Relaxed structures: P-3m1 TiSe2(0001) on Fm-3m ZrB12(111)

9 cells of TiSe2(0001) on 4 of ZrB12(111), with [2-1-10] along [10-1]; the film is strained by −1.8% and −1.8% in the plane and +1.7% along its normal. The learned potential PET-MAD placed the film on the substrate, for up to three pairs of terminations. DFT then relaxed up to 6 Å on each side of the interface, with the rest of the substrate held and the rest of the film rigid, and the same atoms of each slab alone.

The interface (144 B, 36 Se, 18 Ti and 12 Zr atoms), relaxed in r2SCAN+rVV10:
210
Lattice="10.4484 0 0 -5.2242 9.0486 0 0 0 35.84" pbc="T T F"
B 0.62 1.372 6.616
B 5.844 1.372 6.616
B -1.135 4.42 6.626
B 4.089 4.42 6.626
B -1.993 5.896 6.616
B 3.232 5.896 6.616
B -3.747 8.944 6.626
B 1.477 8.944 6.626
B 4.1 1.421 6.919
B 9.324 1.421 6.919
B 1.528 2.794 6.907
B 6.753 2.794 6.907
B 3.256 2.884 6.882
B 8.48 2.884 6.882
B 0.542 4.482 6.947
B 5.766 4.482 6.947
B 1.488 5.946 6.919
B 6.712 5.946 6.919
B -1.084 7.318 6.907
B 4.141 7.318 6.907
B 0.643 7.408 6.882
B 5.868 7.408 6.882
B -2.07 9.007 6.947
B 3.154 9.007 6.947
B 0.066 1.998 8.225
B 5.291 1.998 8.225
B -0.847 3.58 8.215
B 4.378 3.58 8.215
B -2.546 6.522 8.225
B 2.679 6.522 8.225
B -3.459 8.104 8.215
B 1.766 8.104 8.215
B 0.879 3.52 8.342
B 6.103 3.52 8.342
B -1.733 8.044 8.342
B 3.491 8.044 8.342
Zr 2.563 1.488 9.061
Zr 7.787 1.488 9.061
Zr -0.049 6.012 9.061
Zr 5.175 6.012 9.061
B 0.014 1.029 9.633
B 5.238 1.029 9.633
B -1.711 4.023 9.628
B 3.513 4.023 9.628
B -2.598 5.554 9.633
B 2.626 5.554 9.633
B -4.323 8.547 9.628
B 0.901 8.547 9.628
B 1.744 4.021 9.673
B 6.968 4.021 9.673
B -0.868 8.545 9.673
B 4.356 8.545 9.673
B 1.772 0 11.096
B 3.452 0 11.096
B 6.997 0 11.096
B 8.676 0 11.096
B -0.886 1.535 11.096
B 0.886 1.535 11.096
B 4.338 1.535 11.096
B 6.111 1.535 11.096
B -1.726 2.989 11.096
B 1.726 2.989 11.096
B 3.498 2.989 11.096
B 6.95 2.989 11.096
B -0.84 4.524 11.096
B 0.84 4.524 11.096
B 4.385 4.524 11.096
B 6.064 4.524 11.096
B -3.498 6.059 11.096
B -1.726 6.059 11.096
B 1.726 6.059 11.096
B 3.498 6.059 11.096
B -4.338 7.514 11.096
B -0.886 7.514 11.096
B 0.886 7.514 11.096
B 4.338 7.514 11.096
B 0.886 0.512 12.543
B 4.338 0.512 12.543
B 6.11 0.512 12.543
B 9.562 0.512 12.543
B 2.612 3.501 12.543
B 7.836 3.501 12.543
B -1.726 5.036 12.543
B 1.726 5.036 12.543
B 3.498 5.036 12.543
B 6.95 5.036 12.543
B 0 8.025 12.543
B 5.224 8.025 12.543
Zr 0 3.016 13.229
Zr 5.224 3.016 13.229
Zr -2.612 7.54 13.229
Zr 2.612 7.54 13.229
B 1.739 0.975 13.892
B 3.503 0.989 13.88
B 6.948 1.004 13.891
B 8.714 0.986 13.896
B 2.633 2.524 13.891
B 7.818 2.532 13.921
B -0.902 5.531 13.922
B 0.888 5.528 13.897
B 4.342 5.517 13.948
B -0.013 7.046 13.891
B 5.23 7.049 13.949
B 6.121 5.512 13.952
B -0.865 1.506 15.337
B 0.825 1.501 15.298
B 4.385 1.501 15.308
B 1.716 3.049 15.296
B -0.898 4.49 15.348
B 0.869 4.508 15.333
B -0.887 7.548 15.349
B 0.883 7.556 15.306
B -1.728 9.009 15.301
B 1.727 9.017 15.302
B 3.499 9.014 15.345
B 6.073 1.501 15.351
B -1.732 3.046 15.353
B 3.489 3.051 15.36
B 6.943 3.052 15.403
B 4.338 4.506 15.423
B 6.1 4.5 15.438
B -3.467 6.026 15.446
B -1.791 6.017 15.41
B 1.771 6.022 15.352
B 3.458 6.026 15.424
B -4.35 7.553 15.428
B 4.339 7.551 15.421
B -3.515 9.015 15.357
B 2.647 0.482 16.739
B 1.795 1.975 16.69
B 3.511 1.988 16.742
B 7.809 0.546 16.752
B 6.903 2.032 16.849
B 8.681 2.046 16.817
B -0.051 5.021 16.816
B 0.813 6.529 16.756
B 4.344 6.534 16.943
B -0.927 6.569 16.852
B 5.221 4.977 16.975
B 6.131 6.562 16.977
Zr -0.031 0.072 17.285
Zr 2.525 4.493 17.283
Zr 0.044 9.011 17.253
Zr -2.511 4.447 17.351
B 0.77 2.558 17.738
B 1.695 7.136 17.962
B 2.495 8.526 17.954
B -0.827 2.518 18.126
B 0.01 3.969 18.121
B 4.229 2.348 18.177
B 5.976 2.337 18.221
B 3.355 7.105 18.187
B -1.656 7.219 18.225
B -2.528 8.734 18.179
B 5.076 3.869 18.311
B -3.432 7.245 18.313
Se 3.115 1.222 19.682
Se -0.465 1.252 19.936
Se 1.288 4.291 19.937
Se 6.557 1.375 20.019
Se -0.537 7.197 20.025
Se -2.267 4.316 20.194
Se 4.861 4.303 20.298
Se -3.914 7.21 20.3
Se 3.233 7.175 20.271
Ti 1.232 2.297 21.556
Ti 1.324 8.281 21.624
Ti 8.336 2.274 21.68
Ti -0.423 5.201 21.679
Ti 4.933 2.259 21.808
Ti 3.06 5.211 21.848
Ti -2.111 8.15 21.82
Ti 6.629 5.209 21.926
Ti 4.848 8.3 21.856
Se 4.858 0.202 23.199
Se 8.238 0.235 23.183
Se 1.408 0.299 23.177
Se 3.051 3.14 23.172
Se -0.376 3.224 23.196
Se 1.295 6.306 23.178
Se 4.78 6.277 23.334
Se 6.594 3.182 23.352
Se -2.078 6.25 23.357
Se -0.385 1.207 26.275
Se 3.098 1.207 26.275
Se 6.581 1.207 26.275
Se -2.126 4.224 26.275
Se 1.357 4.224 26.275
Se 4.84 4.224 26.275
Se -3.867 7.24 26.275
Se -0.385 7.24 26.275
Se 3.098 7.24 26.275
Ti 1.352 2.2 27.818
Ti 4.835 2.2 27.818
Ti 8.318 2.2 27.818
Ti -0.389 5.216 27.818
Ti 3.093 5.216 27.818
Ti 6.576 5.216 27.818
Ti -2.131 8.232 27.818
Ti 1.352 8.232 27.818
Ti 4.835 8.232 27.818
Se 1.358 0.2 29.362
Se 4.841 0.2 29.362
Se 8.323 0.2 29.362
Se -0.384 3.216 29.362
Se 3.099 3.216 29.362
Se 6.582 3.216 29.362
Se -2.125 6.232 29.362
Se 1.358 6.232 29.362
Se 4.841 6.232 29.362

The strained slab of P-3m1 TiSe2(0001) alone (36 Se and 18 Ti atoms), relaxed in r2SCAN+rVV10:
54
Lattice="10.4484 0 0 -5.2242 9.0486 0 0 0 22.4" pbc="T T F"
Se -0.463 1.433 6.595
Se 3.019 1.432 6.595
Se 6.502 1.433 6.595
Se -2.205 4.449 6.595
Se 1.278 4.449 6.595
Se 4.761 4.449 6.595
Se -3.946 7.465 6.595
Se -0.464 7.465 6.595
Se 3.02 7.465 6.595
Ti 1.284 2.434 8.144
Ti 4.767 2.435 8.144
Ti 8.25 2.435 8.144
Ti -0.456 5.451 8.144
Ti 3.026 5.451 8.144
Ti 6.509 5.451 8.144
Ti -2.198 8.467 8.143
Ti 1.285 8.468 8.144
Ti 4.767 8.467 8.144
Se 1.284 0.424 9.683
Se 4.766 0.424 9.683
Se 8.249 0.423 9.683
Se -0.458 3.44 9.683
Se 3.025 3.44 9.683
Se 6.508 3.44 9.683
Se -2.199 6.456 9.683
Se 1.284 6.456 9.683
Se 4.766 6.456 9.683
Se -0.455 1.433 12.67
Se 3.027 1.433 12.67
Se 6.51 1.433 12.67
Se -2.197 4.449 12.67
Se 1.286 4.449 12.67
Se 4.769 4.449 12.67
Se -3.938 7.465 12.67
Se -0.455 7.465 12.67
Se 3.027 7.465 12.67
Ti 1.281 2.425 14.214
Ti 4.764 2.425 14.214
Ti 8.247 2.425 14.214
Ti -0.46 5.441 14.214
Ti 3.023 5.441 14.214
Ti 6.505 5.441 14.214
Ti -2.202 8.457 14.214
Ti 1.281 8.457 14.214
Ti 4.764 8.457 14.214
Se 1.287 0.425 15.757
Se 4.77 0.425 15.757
Se 8.253 0.425 15.757
Se -0.454 3.441 15.757
Se 3.028 3.441 15.757
Se 6.511 3.441 15.757
Se -2.196 6.457 15.757
Se 1.287 6.457 15.757
Se 4.77 6.457 15.757

The interface (144 B, 36 Se, 18 Ti and 12 Zr atoms), relaxed in r2SCAN+rVV10:
210
Lattice="10.4484 0 0 -5.2242 9.0486 0 0 0 35.84" pbc="T T F"
B 2.616 0.589 6.531
B 7.84 0.589 6.531
B 1.813 1.976 6.532
B 3.416 1.977 6.524
B 7.037 1.976 6.532
B 8.64 1.977 6.524
B 0.004 5.113 6.531
B 5.228 5.113 6.531
B -0.799 6.5 6.532
B 0.804 6.501 6.524
B 4.425 6.5 6.532
B 6.028 6.501 6.524
Zr 5.219 0.005 7.318
Zr 10.443 0.005 7.318
Zr 2.606 4.53 7.318
Zr 7.831 4.53 7.318
B -0.868 2.517 7.775
B 0.866 2.521 7.773
B 4.356 2.517 7.775
B 6.09 2.521 7.773
B -0.001 4.021 7.773
B 5.223 4.021 7.773
B -3.48 7.041 7.775
B -1.746 7.045 7.773
B 1.744 7.041 7.775
B 3.478 7.045 7.773
B -2.613 8.546 7.773
B 2.611 8.546 7.773
B 1.722 0.024 9.23
B 3.497 0.024 9.232
B 6.946 0.024 9.23
B 8.721 0.024 9.232
B 0.879 1.484 9.229
B 4.338 1.484 9.232
B 6.103 1.484 9.229
B 9.563 1.484 9.232
B 1.768 3.019 9.231
B 3.453 3.02 9.231
B 6.992 3.019 9.231
B 8.677 3.02 9.231
B -0.89 4.549 9.23
B 0.885 4.548 9.232
B 4.334 4.549 9.23
B 6.109 4.548 9.232
B -1.733 6.008 9.229
B 1.726 6.008 9.232
B 3.491 6.008 9.229
B 6.95 6.008 9.232
B -0.844 7.543 9.231
B 0.841 7.544 9.231
B 4.38 7.543 9.231
B 6.065 7.544 9.231
B 0 1.993 10.68
B 5.224 1.993 10.68
B -0.886 3.528 10.68
B 0.886 3.528 10.681
B 4.338 3.528 10.68
B 6.11 3.528 10.681
B -2.613 6.518 10.68
B 2.612 6.518 10.68
B -3.498 8.053 10.68
B -1.726 8.052 10.681
B 1.726 8.053 10.68
B 3.498 8.052 10.681
Zr 2.612 1.508 11.361
Zr 7.836 1.508 11.361
Zr 0 6.032 11.361
Zr 5.224 6.032 11.361
B 0 1.023 12.046
B 5.224 1.023 12.046
B -1.726 4.013 12.046
B 1.726 4.013 12.046
B 3.498 4.013 12.046
B 6.95 4.013 12.046
B -2.612 5.548 12.046
B 2.612 5.548 12.046
B -4.338 8.537 12.046
B -0.886 8.537 12.046
B 0.886 8.537 12.046
B 4.338 8.537 12.046
B 1.772 0 13.494
B 3.452 0 13.494
B 6.997 0 13.494
B 8.676 0 13.494
B -0.886 1.535 13.494
B 0.886 1.535 13.494
B 4.338 1.535 13.494
B 6.111 1.535 13.494
B -1.726 2.989 13.494
B 1.726 2.989 13.494
B 3.498 2.989 13.494
B 6.95 2.989 13.494
B -0.84 4.524 13.494
B 0.84 4.524 13.494
B 4.385 4.524 13.494
B 6.064 4.524 13.494
B -3.498 6.059 13.494
B -1.726 6.059 13.494
B 1.726 6.059 13.494
B 3.498 6.059 13.494
B -4.338 7.514 13.494
B -0.886 7.514 13.494
B 0.886 7.514 13.494
B 4.338 7.514 13.494
B 2.67 3.491 14.915
B -1.783 5.026 14.945
B 1.733 4.99 14.906
B 3.483 5.048 14.901
B 5.253 8.101 14.942
B 4.307 0.402 14.982
B 6.149 0.42 14.968
B 0.865 0.648 15.01
B 9.568 0.619 14.956
B 7.716 3.494 14.953
B 6.877 5.041 15.023
B 0.05 7.947 15.039
Zr 5.161 3.121 15.469
Zr 0.035 3.161 15.473
Zr 2.685 7.416 15.5
Zr -2.614 7.414 15.627
B 3.275 0.811 16.33
B 7.173 0.76 16.323
B 8.819 1.34 16.326
B 2.85 2.497 16.298
B 7.502 2.475 16.335
B 0.876 5.423 16.275
B -0.865 5.524 16.281
B 4.289 5.585 16.265
B 5.228 7.057 16.271
B 1.579 1.366 16.498
B 5.963 5.416 16.515
B 0.225 6.973 16.548
B 6.128 1.689 17.419
B 8.534 0.01 17.453
B 4.375 1.636 17.458
B -1.652 2.893 17.483
B 1.743 2.915 17.541
B -0.785 4.384 17.646
B 4.504 4.596 17.642
B 1.681 6.139 17.598
B -4.266 7.578 17.644
B -3.336 9.024 17.615
B 3.618 3.154 17.69
B 0.898 4.37 17.705
B -1.698 6.096 17.699
B 3.387 6.15 17.692
B 4.227 7.608 17.653
B -3.381 6.159 17.84
B -1.685 9.047 17.825
B 6.867 0.107 17.91
B 9.562 1.4 17.899
B 7.047 3.079 17.898
B -0.902 7.58 17.93
B 0.81 1.383 18.171
B 6.25 4.585 18.205
B 0.862 7.648 18.214
Se 0.958 1.505 20.378
Se 6.104 4.61 20.42
Se 0.843 7.509 20.428
Se 4.394 1.496 20.487
Se 7.844 1.52 20.499
Se -0.893 4.533 20.481
Se 2.627 4.548 20.452
Se -2.593 7.557 20.535
Se 4.375 7.589 20.47
Ti 6.089 2.476 22.022
Ti -0.888 2.576 22.006
Ti 2.676 2.551 21.984
Ti 0.881 5.507 21.99
Ti 4.334 5.586 21.984
Ti -4.313 8.54 22.035
Ti 2.688 8.579 22.024
Ti -2.595 5.565 22.057
Ti -0.885 8.547 22.067
Se 9.614 0.526 23.544
Se 0.903 3.495 23.524
Se 4.388 3.553 23.531
Se 2.606 6.548 23.538
Se 2.611 0.54 23.568
Se 6.125 0.508 23.559
Se 7.852 3.535 23.555
Se -0.818 6.547 23.575
Se 6.1 6.529 23.565
Se 0.892 1.52 26.597
Se 4.375 1.52 26.597
Se 7.858 1.52 26.597
Se -0.849 4.537 26.597
Se 2.634 4.537 26.597
Se 6.117 4.537 26.597
Se -2.59 7.553 26.597
Se 0.892 7.553 26.597
Se 4.375 7.553 26.597
Ti -0.854 2.513 28.14
Ti 2.629 2.513 28.14
Ti 6.112 2.513 28.14
Ti -2.595 5.529 28.14
Ti 0.888 5.529 28.14
Ti 4.37 5.529 28.14
Ti -4.337 8.545 28.14
Ti -0.854 8.545 28.14
Ti 2.629 8.545 28.14
Se 2.635 0.513 29.683
Se 6.118 0.513 29.683
Se 9.6 0.513 29.683
Se 0.893 3.529 29.683
Se 4.376 3.529 29.683
Se 7.859 3.529 29.683
Se -0.848 6.545 29.683
Se 2.635 6.545 29.683
Se 6.118 6.545 29.683
